Relaxed structures: Fe(110) on TiO2(110) (rutile structure)

The metal film is strained to fit the substrate, and the learned potential PET-MAD placed it. DFT then relaxed the substrate's upper half and the film's two nearest planes, with the rest of the film rigid.

The substrate's slab alone (48 O and 24 Ti atoms), relaxed in r2SCAN+rVV10:
72
Lattice="-6.4818 2.9518 0 -6.4818 -8.8555 0 0 0 26.8492" pbc="T T F"
O -9.721 -5.894 5.5
O -9.721 -2.942 5.5
O -3.239 -2.942 5.5
O -3.239 0.01 5.5
Ti -9.721 -7.364 6.579
O -7.681 -7.371 6.554
O -11.76 -4.42 6.556
Ti -9.721 -4.412 6.579
O -7.681 -4.42 6.554
O -5.279 -4.42 6.556
Ti -3.239 -4.412 6.579
O -7.681 -1.468 6.554
O -5.279 -1.468 6.556
Ti -3.239 -1.46 6.579
O -1.199 -1.468 6.554
O -5.279 1.484 6.556
Ti -6.48 -8.854 6.844
Ti -6.48 -5.902 6.844
Ti -6.48 -2.95 6.844
Ti -6.48 0.002 6.844
O -9.721 -5.902 8.021
O -9.721 -2.95 8.021
O -3.239 -2.95 8.021
O -3.239 0.001 8.021
O -6.481 -8.854 8.69
O -6.481 -5.902 8.69
O -6.481 -2.95 8.69
O -6.481 0.002 8.69
O -8.454 -7.38 9.963
Ti -6.482 -7.38 9.963
Ti -9.723 -5.904 9.963
O -10.991 -4.428 9.963
O -8.454 -4.428 9.963
Ti -6.482 -4.428 9.963
O -4.509 -4.428 9.963
Ti -9.723 -2.952 9.963
Ti -3.241 -2.952 9.963
O -8.454 -1.476 9.963
Ti -6.482 -1.476 9.963
O -4.509 -1.476 9.963
O -1.972 -1.476 9.963
Ti -3.241 0 9.963
Ti -6.482 1.476 9.963
O -4.509 1.476 9.963
O -6.482 -8.854 11.236
O -6.482 -5.902 11.236
O -6.482 -2.95 11.236
O -6.482 0.001 11.236
O -9.722 -5.909 11.905
O -9.722 -2.957 11.905
O -3.24 -2.957 11.905
O -3.24 -0.005 11.905
Ti -6.481 -8.852 13.083
Ti -6.481 -5.9 13.083
Ti -6.481 -2.948 13.083
Ti -6.481 0.004 13.083
Ti -9.722 -7.361 13.347
Ti -9.722 -4.409 13.347
Ti -3.24 -4.409 13.347
Ti -3.24 -1.457 13.347
O -7.682 -7.376 13.371
O -11.761 -4.425 13.37
O -7.682 -4.425 13.371
O -5.279 -4.425 13.37
O -7.682 -1.473 13.371
O -5.279 -1.473 13.37
O -1.2 -1.473 13.371
O -5.279 1.479 13.37
O -9.722 -5.897 14.428
O -9.722 -2.945 14.428
O -3.24 -2.945 14.428
O -3.24 0.007 14.428

The strained film alone (52 Fe atoms), relaxed in r2SCAN+rVV10:
52
Lattice="-6.4818 2.9518 0 -6.4818 -8.8555 0 0 0 26.8492" pbc="T T F"
Fe -6.272 -7.482 16.717
Fe -8.765 -7.255 16.717
Fe -5.275 -5.212 16.717
Fe -7.768 -4.985 16.717
Fe -10.261 -4.758 16.717
Fe -4.278 -2.941 16.717
Fe -6.771 -2.714 16.717
Fe -9.264 -2.487 16.717
Fe -0.788 -0.898 16.717
Fe -3.281 -0.67 16.717
Fe -5.774 -0.443 16.717
Fe -8.267 -0.216 16.717
Fe -4.777 1.827 16.717
Fe -7.026 -6.237 18.677
Fe -9.519 -6.01 18.677
Fe -12.012 -5.783 18.677
Fe -3.536 -4.193 18.677
Fe -6.029 -3.966 18.677
Fe -8.522 -3.739 18.677
Fe -11.015 -3.512 18.677
Fe -2.539 -1.923 18.677
Fe -5.032 -1.696 18.677
Fe -7.525 -1.469 18.677
Fe -1.541 0.348 18.677
Fe -4.034 0.575 18.677
Fe -6.527 0.802 18.677
Fe -6.298 -7.498 20.68
Fe -8.791 -7.271 20.68
Fe -5.301 -5.228 20.68
Fe -7.794 -5 20.68
Fe -10.287 -4.773 20.68
Fe -4.304 -2.957 20.68
Fe -6.797 -2.73 20.68
Fe -9.29 -2.503 20.68
Fe -0.814 -0.913 20.68
Fe -3.307 -0.686 20.68
Fe -5.8 -0.459 20.68
Fe -8.293 -0.232 20.68
Fe -4.802 1.811 20.68
Fe -7.046 -6.249 22.699
Fe -9.539 -6.022 22.699
Fe -12.032 -5.795 22.699
Fe -3.556 -4.206 22.699
Fe -6.049 -3.979 22.699
Fe -8.542 -3.752 22.699
Fe -11.035 -3.524 22.699
Fe -2.559 -1.935 22.699
Fe -5.052 -1.708 22.699
Fe -7.545 -1.481 22.699
Fe -1.561 0.336 22.699
Fe -4.054 0.563 22.699
Fe -6.547 0.79 22.699
